Monoclinic K2Au2ZrTe4 from first principles

This crystal was built from K2Ag2ZrTe4 (C222; itself a constructed crystal) by replacing Ag by Au, then rearranging the Zr and Au atoms into a pattern of space group C2.

GPAW relaxed the cell in PBEsol, with GPAW's PBE PAW data sets, plane waves to 550 eV, Gaussian smearing of 0.02 eV. That geometry also served for the hybrid HSE06 (VASP). A copy was also relaxed with the machine-learned potential PET-MAD-S 1.6.

Computing times, on virtual CPUs of a shared Intel Xeon server
Method | k-points | One run
PBEsol (GPAW) | 3×2×2 | 7.5 min on 2 CPUs
r2SCAN (VASP) | 3×2×2 | not given
B1WC (VASP) | 2×1×1 | not given
HSE06 (VASP) | 2×1×1 | not given
PET-MAD-S 1.6 | n/a | under 1 s on 1 CPU
One run is the wall time to compute the 18-atom cell from scratch, at fixed geometry with those k-points, plus any analysis of its bands, orbitals and charges, which differs between methods.

An atom moved by 0.8 Å as the cell relaxed, so its bonds may not be those that it was built with. The HSE06 k-mesh misses a band edge, which was reached by a step of 0.15 eV along the PBEsol bands. Spin-orbit coupling is left out of the properties listed below, though the crystal holds Te. A review of the runs doubts the band gap from r2SCAN (VASP), as this method may have relaxed the cell to another structure than the given one.

Property | PBEsol | HSE06 | PET-MAD-S 1.6
Band gap (eV) | 0.25 | 0.87 | n/a
Formation energy (eV/atom) | −0.605 | n/a | −0.794
Volume per atom (Å³) | 31.55 | n/a | 32.83

At 0 K, r2SCAN in the program VASP finds a vibration that is very soft or unstable. In PBEsol another ordering, of space group C222, lies 115 meV/atom lower.

data_K2Au2ZrTe4
_symmetry_space_group_name_H-M 'C2'
_symmetry_Int_Tables_number 5
_cell_length_a 12.261
_cell_length_b 12.514
_cell_length_c 8.005
_cell_angle_alpha 90
_cell_angle_beta 112.37
_cell_angle_gamma 90
loop_
_atom_site_label
_atom_site_fract_x
_atom_site_fract_y
_atom_site_fract_z
K1 0 0.6215 0.5
K2 0 0.1403 0.5
K3 0.2383 0.3617 0.4724
Zr1 0 0.7758 0
Au1 0 0.2538 0
Au2 0.2914 0.228 0.1021
Zr2 0 0.4908 0
Au3 0 0.0326 0
Te1 0.0803 0.3739 0.7866
Te2 0.4388 0.3935 0.2368
Te3 0.1814 0.6318 0.1941
Te4 0.1915 0.1036 0.2749